Relaxed structures: amorphous Hf54Zr35La11 oxide

A learned potential made each cell by melting and quenching, and DFT then relaxed it at 0 K.

A cell of the glass, with its volume free (Hf18La4O66Zr12), relaxed in r2SCAN+rVV10:
100
Lattice="10.9697 0 0 0 10.9697 0 0 0 10.9697" pbc="T T T"
O 0.916 2.434 0.22
Zr 10.086 5.276 0.222
O 6.501 0.031 0.262
O 8.679 3.741 0.356
Hf 5.294 1.644 0.526
O 1.587 9.394 0.576
O 4.73 3.805 0.787
O 3.648 7.664 0.945
O 3.586 0.614 1.047
O 0.504 6.483 0.984
Zr 8.311 0.409 1.17
Zr 7.057 4.56 1.277
O 8.506 6.093 1.311
O 8.853 9.495 1.514
O 6.965 2.276 1.641
O 5.964 6.382 1.66
Zr 7.661 7.918 1.757
Zr 0.454 2.38 2.09
O 2.598 5.563 2.124
O 10.75 4.334 2.18
O 9.74 1.321 2.356
O 1.324 0.479 2.516
Hf 3.671 4.011 2.546
Hf 1.166 9.46 2.532
O 6.092 8.908 2.645
O 4.772 2.109 2.76
O 10.817 7.87 2.885
Hf 0.763 5.979 2.953
O 2.283 2.657 3.111
Hf 3.299 0.673 3.247
La 4.15 7.394 3.182
O 3.023 9.619 3.227
O 7.599 0.296 3.27
O 7.449 4.205 3.426
Hf 6.634 2.102 3.823
O 4.669 4.989 3.902
O 8.13 7.432 3.941
O 10.778 10.015 4.063
Hf 9.498 0.56 4.238
O 1.663 4.654 4.426
O 1.847 7.277 4.357
Hf 6.449 9.706 4.364
O 5.317 0.363 4.567
O 10.802 2.186 4.657
Zr 9.939 8.249 4.707
Zr 8.258 5.474 4.828
O 10.359 6.178 4.818
O 2.722 1.07 5.114
O 8.234 1.827 5.191
O 5.201 8.449 5.21
O 8.29 9.802 5.323
Hf 1.699 2.824 5.371
O 5.759 2.844 5.48
Zr 4.887 4.608 5.91
Hf 1.524 6.029 5.91
O 6.67 5.855 6.022
O 8.985 4.308 6.331
O 3.368 3.349 6.38
O 3.457 6.146 6.41
O 10.018 0.378 6.504
O 10.775 8.898 6.491
Hf 9.808 2.467 6.555
O 0.606 4.207 6.701
La 4.404 1.208 6.827
O 1.051 1.777 7.133
O 2.906 10.184 7.094
La 4.209 8.219 7.186
Hf 8.131 10.776 7.161
O 8.881 6.802 7.309
Zr 1.017 10.602 7.397
O 6.131 10.399 7.534
O 8.032 1.708 7.731
O 0.661 6.679 7.65
O 5.616 4.552 7.884
Hf 10.257 5.169 7.997
Hf 7.1 5.992 8.117
Hf 10.079 8.209 8.315
O 10.135 2.955 8.514
O 6.077 7.657 8.581
O 8.58 9.582 8.627
O 0.817 9.159 8.885
O 8.477 4.785 8.989
Zr 1.203 2.687 9.203
O 3.162 3.057 9.189
O 1.602 0.605 9.261
Zr 8.236 2.703 9.526
O 4.637 0.497 9.635
Hf 4.685 4.235 9.629
Hf 6.011 9.865 9.566
O 0.514 4.705 9.675
O 3.777 6.034 9.669
O 4.159 8.972 9.71
O 10.044 6.824 9.753
O 6.195 2.712 9.943
O 6.345 5.459 10.27
La 1.775 7.199 10.286
O 8.985 1.129 10.439
Zr 2.848 10.555 10.43
Hf 5.161 7.134 10.79
O 6.715 8.448 10.941

A cell of the glass, with its volume free (Hf19La4O68Zr12), relaxed in r2SCAN+rVV10:
103
Lattice="11.0139 0 0 0 11.0139 0 0 0 11.0139" pbc="T T T"
Zr 8.255 3.282 0.052
O 6.949 1.734 0.194
O 2.551 7.569 0.326
O 8.649 7.644 0.331
O 4.596 0.762 0.469
O 0.175 6.957 0.635
Zr 5.97 5.56 0.715
Hf 1.795 5.659 0.77
O 2.865 2.88 1.083
O 7.98 5.208 1.106
O 6.287 9.864 1.151
O 2.543 10.18 1.162
O 10.893 0.101 1.327
Hf 0.974 8.866 1.341
Zr 8.237 9.3 1.344
Hf 1.846 1.127 1.428
O 5.447 3.54 1.6
O 0.065 4.811 1.733
Hf 9.522 6.482 1.78
O 8.902 2.847 1.929
Zr 4.415 10.378 2.041
O 2.946 5.238 2.434
O 10.138 8.475 2.419
O 5.707 5.961 2.665
O 0.594 2.081 2.842
O 3.359 1.038 2.866
Zr 3.721 3.381 2.851
O 1.926 7.658 2.908
O 7.92 7.671 3.02
O 4.464 8.603 3.004
O 8.609 10.566 2.999
La 7.057 1.737 3.122
Hf 10.288 3.67 3.15
Hf 10.437 0.414 3.321
O 1.033 10.155 3.264
Zr 3.899 6.71 3.507
O 9.298 5.522 3.652
O 5.473 10.909 3.751
O 5.084 2.544 4.119
O 9.432 2.006 4.294
Zr 7.164 5.993 4.274
Zr 9.074 8.719 4.425
O 2.635 2.854 4.513
Hf 1.644 8.708 4.54
O 7.365 3.941 4.599
O 5.588 7.285 4.786
O 4.362 5.043 4.902
O 3.2 9.957 4.934
O 0.097 4.281 5.021
Hf 5.249 9.298 5.009
Zr 3.766 0.99 5.054
O 10.915 7.759 5.09
O 10.309 10.387 5.119
O 3.03 7.322 5.34
O 7.358 9.441 5.438
O 6.972 1.603 5.457
O 8.476 7.125 5.641
Hf 5.58 3.636 5.837
Hf 10.213 5.963 5.871
Hf 1.339 2.869 5.953
Hf 8.615 2.692 6.072
O 6.533 5.589 6.331
O 2.083 1.019 6.361
O 4.979 10.777 6.418
Hf 4.556 6.495 6.554
O 4.538 2.132 6.675
O 10.576 2.163 6.746
O 9.001 4.544 6.904
O 5.423 8.235 7.05
Hf 10.12 11.001 7.023
Hf 6.334 0.945 7.304
Hf 7.413 8.582 7.345
O 8.466 0.989 7.368
O 6.973 3.105 7.42
O 1.873 3.952 7.458
O 9.384 9.211 7.618
O 4.801 4.735 7.674
O 10.913 6.201 7.656
Hf 7.313 4.975 8.25
O 3.4 6.782 8.345
O 6.858 10.194 8.438
O 0.384 0.037 8.477
O 7.77 6.962 8.455
La 2.953 0.636 8.662
La 10.782 3.78 8.754
Hf 3.156 4.707 8.914
O 5.49 1.322 9.118
O 3.427 2.796 9.414
La 10.068 7.527 9.396
O 8.887 4.703 9.581
O 4.354 9.766 9.72
O 1.364 4.965 9.978
Zr 4.014 7.849 9.98
O 6.417 4.169 10.1
O 9.708 2.156 10.172
Hf 10.547 0.255 10.335
Zr 6.316 10.878 10.318
O 1.396 1.166 10.488
O 0.164 9.3 10.522
O 8.511 10.483 10.74
Zr 4.882 2.644 10.821
O 3.921 5.218 10.778
O 5.711 7.286 10.782

A cell of the glass, with its volume free (Hf18La4O66Zr12), relaxed in r2SCAN+rVV10:
100
Lattice="10.9527 0 0 0 10.9527 0 0 0 10.9527" pbc="T T T"
Hf 9.326 6.317 0.058
O 2.475 9.909 0.239
O 8.062 10.865 0.224
O 2.497 1.438 0.41
O 4.081 4.417 0.366
O 10.521 1.656 0.485
O 5.096 1.93 0.522
O 7.659 2.646 0.518
Zr 2.052 5.511 0.478
La 5.791 7.927 0.469
Hf 6.196 4.087 0.682
O 10.894 9.698 0.846
O 5.278 10.44 1.218
Hf 3.4 2.834 1.544
Hf 8.925 9.475 1.523
Zr 6.712 1.02 1.594
O 1.654 3.909 1.684
O 9.394 4.992 1.655
O 6.091 5.903 1.67
O 1.342 6.964 1.731
O 9.459 7.534 1.752
Zr 1.997 8.9 1.967
O 3.937 8.49 2.204
O 7.043 8.982 2.227
La 10.168 2.867 2.454
O 5.397 3.473 2.57
O 8.349 1.372 2.68
O 3.482 5.61 2.682
O 3.49 1.726 3.186
O 1.222 10.444 3.2
Zr 9.158 6.258 3.272
Hf 5.377 9.517 3.4
O 9.327 10.098 3.356
O 5.895 0.638 3.498
Hf 5.316 5.652 3.498
Zr 1.816 6.064 3.672
O 7.488 5.465 4.036
O 1.507 8.123 3.966
O 10.772 5.329 4.067
O 0.683 2.045 4.311
O 5.537 7.499 4.282
Hf 2.206 0.805 4.42
Zr 10.746 9.386 4.507
Hf 5.071 2.332 4.555
O 3.649 9.958 4.552
O 6.976 2.801 4.712
O 9.49 7.74 4.68
O 9.386 3.078 4.78
O 2.005 4.303 4.753
La 8.057 0.678 4.921
O 6.734 9.634 5.007
O 4.841 4.421 5.122
O 3.026 6.646 5.281
Zr 0.215 3.678 5.604
Hf 7.92 4.244 5.638
O 3.31 2.079 5.684
Hf 2.778 8.617 5.805
O 10.157 10.613 6.058
Zr 6.461 8.075 6.166
O 0.712 8.553 6.231
O 1.956 0.009 6.331
O 5.759 1.364 6.321
Hf 3.177 4.825 6.279
O 7.454 6.239 6.673
O 9.648 4.554 6.767
O 4.601 8.392 6.841
La 9.977 7.002 6.898
O 1.031 5.357 7.012
O 1.024 2.797 7.379
O 7.08 3.659 7.386
Zr 2.702 1.631 7.594
O 7.555 8.945 7.643
Hf 0.482 10.108 7.646
O 3.941 3.465 7.729
O 3.531 6.099 7.782
O 2.289 8.866 7.964
Hf 5.998 2.052 8.104
O 10.162 8.764 8.494
Zr 7.315 5.321 8.633
Zr 0.233 4.459 8.704
Hf 3.828 7.946 8.722
O 7.52 0.923 8.787
O 1.642 0.383 8.901
O 4.312 1.115 8.866
O 9.245 6.045 8.918
O 5.692 6.483 9.09
Hf 8.5 9.704 9.171
O 10.103 0.173 9.274
O 9.635 3.317 9.255
Zr 4.107 4.848 9.273
O 5.909 3.8 9.546
O 2.099 4.282 9.616
O 4.812 9.354 9.757
Hf 8.935 1.744 10.131
O 3.346 6.768 10.363
O 0.236 5.715 10.465
O 8.268 8.269 10.594
Hf 4.09 0.136 10.688
O 7.594 5.354 10.698
Hf 0.825 0.248 10.779

A cell of the glass, with its volume free (Hf19La4O68Zr12), relaxed in r2SCAN+rVV10:
103
Lattice="11.0539 0 0 0 11.0539 0 0 0 11.0539" pbc="T T T"
La 3.282 4.006 0.023
O 1.807 5.997 0.228
O 2.933 1.535 0.315
O 10.591 7.97 0.34
O 7.65 5.352 0.598
O 0.64 3.077 0.759
Zr 7.11 3.345 0.994
O 8.972 9.934 1.19
O 5.086 3.084 1.285
Hf 1.19 0.962 1.415
Zr 4.645 1.038 1.527
O 6.979 1.253 1.498
O 2.782 7.931 1.542
O 6.267 7.846 1.615
O 0.933 10.021 1.632
O 4.914 10.016 1.804
Hf 10.389 8.796 2.177
O 10.319 1.269 2.261
O 8.717 3.355 2.33
O 3.299 4.837 2.272
Hf 1.818 6.199 2.251
Hf 7.426 6.38 2.402
Hf 8.495 0.365 2.511
O 0.024 5.279 2.51
O 2.902 0.261 2.581
Hf 10.732 3.316 2.602
O 9.13 7.32 2.742
O 6.485 4.522 2.797
Hf 2.427 9.341 2.972
O 1.458 2.307 3.154
O 0.855 7.944 3.329
Hf 4.693 3.955 3.414
Hf 5.664 8.907 3.384
O 4.398 1.967 3.504
O 7.262 10.12 3.632
O 9.848 10.121 3.664
O 3.786 8.312 4.056
O 7.803 1.482 4.169
O 6.458 7.27 4.169
O 1.831 5.73 4.29
Hf 8.026 3.482 4.368
O 8.165 5.495 4.39
Zr 2.57 1.324 4.465
O 10.153 3.425 4.576
O 1.641 10.49 4.565
La 10.456 6.231 4.68
O 4.504 5.497 4.776
O 6.107 3.679 5.145
O 5.308 10.231 5.233
Hf 10.821 10.417 5.355
Zr 7.213 0.022 5.513
Zr 6.419 5.888 5.692
Zr 2.964 6.464 5.66
O 1.072 1.725 5.942
O 3.599 2.625 5.854
O 9.393 0.588 6.012
O 10.29 8.54 6.068
Hf 10.108 2.473 6.504
O 8.393 3.415 6.45
O 0.933 6.453 6.567
O 2.751 8.381 6.581
O 8.059 6.458 6.814
Hf 5.321 2.942 6.926
O 5.067 7.235 6.939
Zr 4.489 9.483 6.924
O 7.485 9.615 6.887
O 6.427 1.29 7.012
O 0.389 3.89 7.155
O 0.599 10.339 7.197
O 3.114 4.98 7.252
Zr 2.219 2.827 7.4
O 3.336 11.029 7.354
O 5.894 4.8 7.519
Zr 8.699 8.146 7.523
Zr 0.961 8.348 7.53
Hf 0.595 5.507 8.421
O 10.002 1.701 8.486
O 4.076 2.407 8.498
Hf 4.291 6.148 8.544
O 10.455 7.217 8.46
O 2.161 6.868 8.827
O 5.135 9.987 8.792
O 1.59 1.402 8.851
O 9.325 9.872 9.046
Hf 0.014 10.978 8.993
La 7.78 5.054 9.186
Hf 3.578 0.45 9.346
La 7.241 0.565 9.288
O 1.689 3.92 9.283
O 7.892 7.429 9.318
O 1.059 9.262 9.409
O 10.147 4.501 9.46
Hf 0.106 2.801 9.909
O 5.001 5.003 9.923
O 7.499 2.857 10.136
O 4.264 7.624 10.054
O 5.231 0.614 10.6
Zr 2.196 8.001 10.621
Zr 8.865 8.651 10.595
O 7.08 9.699 10.564
O 3.222 9.913 10.637
O 0.02 0.816 10.777
Hf 5.206 9.217 10.927

A cell of the glass, with its volume free (Hf19La4O68Zr12), relaxed in r2SCAN+rVV10:
103
Lattice="11.096 0 0 0 11.096 0 0 0 11.096" pbc="T T T"
O 3.415 9.181 0.021
La 10.805 1.972 0.067
O 5.609 7.444 0.085
O 6.759 10.214 0.189
O 3.776 4.396 0.336
O 9.235 9.296 0.271
O 8.526 6.648 0.646
Hf 3.428 2.453 0.732
O 1.544 3.187 0.949
O 9.458 3.909 0.941
O 0.587 8.758 1.079
O 6.354 4.471 1.243
Zr 1.935 5.271 1.214
O 7.232 1.367 1.318
O 11.08 5.993 1.542
O 10.01 0.601 1.745
Hf 9.952 7.839 1.688
Zr 2.54 9.096 1.824
Zr 8.167 10.669 1.906
O 1.927 11.065 1.881
O 7.568 8.575 2.083
O 4.721 2.293 2.215
O 2.887 6.936 2.269
La 5.531 7.146 2.41
Hf 6.786 2.967 2.481
Hf 9.605 4.985 2.674
O 4.234 9.174 3.035
O 9.759 9.473 2.968
Hf 0.277 10.803 2.953
O 2.272 4.51 3.104
O 7.744 4.705 3.286
O 9.399 6.895 3.4
O 1.334 9.175 3.725
O 7.507 10.544 3.848
O 8.52 2.182 3.897
O 4.831 5.476 3.888
La 3.661 2.922 4.254
O 5.957 3.052 4.34
O 10.474 4.258 4.297
Zr 2.791 6.092 4.312
Hf 8.214 8.638 4.329
O 6.798 7.2 4.354
O 3.123 0.486 4.454
O 0.268 0.858 4.552
O 0.801 6.525 4.826
Zr 6.595 5.201 4.914
Hf 3.683 9.678 4.881
Hf 10.104 2.383 5.148
O 3.038 7.826 5.354
La 6.946 1.226 5.532
O 9.891 8.766 5.534
Hf 0.791 8.409 5.592
O 3.235 4.754 5.781
Hf 10.485 5.541 5.984
O 5.186 10.298 6.012
Hf 2.067 0.862 6.102
O 1.082 2.596 6.126
O 1.915 9.952 6.232
O 7.441 3.718 6.28
O 8.568 6.207 6.259
O 9.152 1.13 6.395
O 7.489 9.005 6.376
O 3.947 1.908 6.5
O 5.751 5.767 6.743
O 10.04 3.749 6.825
O 0.944 5.245 7.275
O 10.939 7.378 7.277
Zr 8.875 8.023 7.484
Hf 3.991 5.023 7.589
Zr 7.256 4.88 7.825
Hf 5.97 9.788 7.788
Hf 0.698 3.376 7.97
O 7.229 0.368 8.103
O 2.388 0.698 8.062
O 2.959 6.595 8.192
Hf 9.289 0.525 8.29
O 5.405 3.566 8.302
Hf 4.039 1.97 8.527
O 2.718 3.57 8.533
O 9.855 9.718 8.478
O 4.3 8.93 8.561
O 10.779 1.815 8.738
O 8.473 6.333 8.78
Hf 1.016 6.53 8.891
O 7.3 8.672 8.915
O 5.003 0.176 9.038
O 1.561 8.635 9.172
O 5.153 5.856 9.283
Zr 2.718 10.417 9.537
O 0.048 4.612 9.631
O 7.648 4.175 9.779
Zr 3.916 7.452 9.871
O 8.677 1.068 10.134
O 10.542 7.179 10.087
Hf 10.974 9.219 10.2
Zr 6.69 0.839 10.33
O 0.832 10.919 10.292
O 3.034 1.219 10.372
Zr 9.359 5.325 10.425
O 5.263 2.354 10.544
Hf 5.678 4.345 10.525
O 2.223 6.471 10.645
Zr 7.403 8.276 10.897

A cell of the glass, with its volume free (Hf18La4O66Zr12), relaxed in r2SCAN+rVV10:
100
Lattice="10.8981 0 0 0 10.8981 0 0 0 10.8981" pbc="T T T"
O 0.632 1.97 0.193
O 9.244 8.183 0.23
O 3.572 8.304 0.323
O 2.766 0.438 0.411
Zr 4.447 10.213 0.407
O 8.954 2.521 0.627
O 0.74 6.515 0.55
Zr 4.583 6.512 0.659
O 5.334 4.631 0.8
O 0.943 9.001 0.763
O 6.054 7.922 0.887
Zr 7.208 3.86 1.035
O 10.168 10.856 1.112
Zr 8.195 0.597 1.398
O 6.271 10.5 1.71
O 1.735 3.662 1.833
Hf 10.698 2.669 1.892
Hf 10.123 8.738 1.99
O 6.702 2.101 2.227
O 3.933 2.247 2.185
O 10.256 4.593 2.335
Zr 1.2 5.647 2.275
O 3.243 6.205 2.315
O 8.368 7.377 2.61
O 4.036 10.052 2.553
Zr 6.787 8.601 2.669
O 8.553 9.936 2.763
Hf 5.043 0.854 3.03
O 7.691 4.506 2.975
O 9.155 1.753 3.068
O 10.799 7.008 3.137
O 0.768 1.749 3.462
Zr 2.591 2.807 3.649
O 0.268 9.755 3.563
Hf 9.128 5.827 3.678
O 5.396 7.151 3.744
Zr 7.554 2.733 4.077
O 1.723 4.84 4.21
La 2.472 9.706 4.244
Zr 10.044 0.342 4.293
Hf 3.75 6.012 4.347
O 3.535 1.083 4.448
O 4.178 4.038 4.387
O 6.511 9.386 4.519
O 6.191 1.19 4.673
O 2.432 7.405 5.035
O 9.664 4.168 5.071
O 7.961 6.647 5.199
O 8.875 10.083 5.545
O 8.56 1.582 5.59
O 6.907 3.58 5.737
Zr 6.079 7.705 5.682
O 2.103 2.851 5.894
Hf 0.769 4.485 5.982
O 0.196 0.584 6.059
O 10.734 6.31 6.105
Hf 6.939 10.693 6.107
La 4.719 2.731 6.333
O 4.716 6.326 6.272
O 5.098 9.46 6.537
O 2.028 9.5 6.585
Hf 8.723 3.242 6.741
Hf 8.946 6.943 6.949
Zr 1.351 7.587 6.926
O 2.163 5.471 7.116
O 7.379 8.246 7.122
O 10.309 8.542 7.22
Hf 1.538 1.563 7.344
O 10.751 3.192 7.327
O 6.094 1.222 7.385
Zr 9.841 10.427 7.352
O 8.13 5.015 7.503
O 3.349 0.858 7.592
Hf 3.638 9.784 7.917
O 7.944 10.59 7.983
O 5.08 4.239 8.232
Hf 3.887 5.853 8.216
O 3.06 7.741 8.225
O 8.674 2.255 8.522
O 0.08 0.576 8.803
O 8.504 6.856 8.921
O 0.455 7.057 8.928
O 1.741 2.706 8.956
Hf 6.925 5.088 9.114
Hf 6.831 1.322 9.234
O 5.604 6.595 9.353
O 1.986 9.674 9.362
O 5.064 9.701 9.389
Hf 10.503 2.697 9.463
La 7.22 8.656 9.654
O 6.807 3.239 9.954
O 10.385 4.504 9.987
O 3.135 5.87 10.158
Hf 1.904 7.766 10.221
Hf 9.903 6.391 10.31
O 7.753 0.035 10.454
O 5.153 1.203 10.477
Hf 0.936 10.811 10.725
La 3.345 2.778 10.839
O 7.986 5.414 10.894
